Relaxed structures: SrTiO3/PbSn0.5Ti0.5O3 on SrTiO3(001)

Each layer is strained to the substrate's lattice, and an alloy is one ordered cell. In a superlattice, the layers' middles were held while the interfaces relaxed.

A superlattice of the two layers (O72Pb11Sn6Sr13Ti18), relaxed in r2SCAN:
120
Lattice="5.524 0 0 0 5.524 0 -0.0004 -0.1176 47.9832" pbc="T T T"
Ti 2.766 2.748 0.015
O 4.343 3.864 0.042
O 3.873 1.175 0.076
Sn 5.523 5.514 0.062
O 2.667 2.82 2.044
Pb 0.029 2.751 2.072
O 0.09 5.456 2.128
Pb 2.738 5.458 2.076
O 1.579 1.087 4.15
O 4.411 1.551 4.06
Sn 2.763 2.731 4.126
O 3.946 4.382 4.11
Ti 0.001 5.497 4.139
O 1.117 3.921 4.2
O 5.443 0.025 6.137
O 2.84 2.665 6.215
Pb 5.506 2.707 6.178
Pb 2.785 5.507 6.171
O 1.645 4.295 8.149
O 1.184 1.603 8.211
Ti 2.762 2.719 8.222
O 4.34 3.835 8.234
Sn 0 5.481 8.222
O 3.879 1.144 8.296
O 2.681 2.78 10.238
Pb 0.022 2.733 10.274
O 0.08 5.399 10.318
Pb 2.739 5.446 10.282
O 1.578 1.052 12.345
O 4.407 1.511 12.26
Sn 2.762 2.698 12.334
O 3.946 4.344 12.322
Ti 0 5.46 12.334
O 1.117 3.884 12.407
O 5.443 -0.003 14.35
O 2.842 2.616 14.429
Pb 5.501 2.662 14.393
Pb 2.784 5.474 14.385
O 1.18 1.566 16.43
Ti 2.761 2.677 16.436
O 1.646 4.253 16.37
Sn 0 5.44 16.448
O 3.877 1.102 16.517
O 4.342 3.791 16.46
Pb 0.023 2.698 18.489
O 2.676 2.733 18.459
O 0.091 5.362 18.54
Pb 2.733 5.406 18.519
O 4.415 1.474 20.501
Sn 2.764 2.655 20.539
O 1.593 0.997 20.609
O 1.118 3.843 20.644
O 3.933 4.319 20.552
Ti 5.52 5.422 20.576
O 2.852 2.632 22.609
Pb 5.509 2.643 22.606
Sr 2.76 5.407 22.635
O 5.454 5.44 22.571
O 1.329 1.318 24.539
O 1.45 4.101 24.516
O 4.074 1.196 24.65
Ti 2.76 2.647 24.573
O 4.195 3.98 24.633
Ti 0.001 5.41 24.553
Sr 0 2.645 26.514
O 2.67 2.659 26.515
O 0.092 5.399 26.515
Sr 2.76 5.407 26.524
O 4.177 1.3 28.39
O 4.108 4.06 28.4
O 1.416 1.23 28.537
Ti 2.765 2.646 28.472
O 1.347 3.991 28.547
Ti 5.521 5.406 28.463
Sr 0.002 2.641 30.418
O 2.877 2.642 30.42
Sr 2.759 5.404 30.419
O 5.409 5.411 30.419
O 1.38 1.264 32.282
O 1.382 4.026 32.282
Ti 2.762 2.644 32.37
Ti 0 5.406 32.37
O 4.142 1.262 32.458
O 4.144 4.024 32.458
O 2.638 2.645 34.322
Sr 5.521 2.644 34.322
O 0.124 5.407 34.322
Sr 2.764 5.406 34.322
O 4.142 1.262 36.185
O 4.144 4.024 36.185
Ti 2.762 2.644 36.273
Ti 0 5.406 36.273
O 1.38 1.264 36.361
O 1.382 4.026 36.361
Sr 0.002 2.645 38.225
O 2.886 2.644 38.225
Sr 2.759 5.407 38.225
O 5.4 5.406 38.225
O 1.361 1.282 40.092
O 1.4 4.045 40.084
Ti 2.764 2.646 40.172
O 4.163 4.006 40.245
Ti 5.521 5.406 40.165
O 4.124 1.244 40.253
Sr 0.002 2.648 42.107
O 2.658 2.653 42.113
O 0.103 5.393 42.114
Sr 2.762 5.409 42.108
O 4.2 1.322 43.977
O 4.085 4.079 44
O 1.441 1.206 44.105
Ti 2.76 2.644 44.068
O 1.328 3.967 44.127
Ti 0.003 5.409 44.054
O 5.433 -0.101 45.988
Sr -0.001 2.647 45.97
O 2.84 2.616 46.025
Sr 2.768 5.409 45.967
O 1.643 4.214 47.914
O 1.183 1.519 47.955
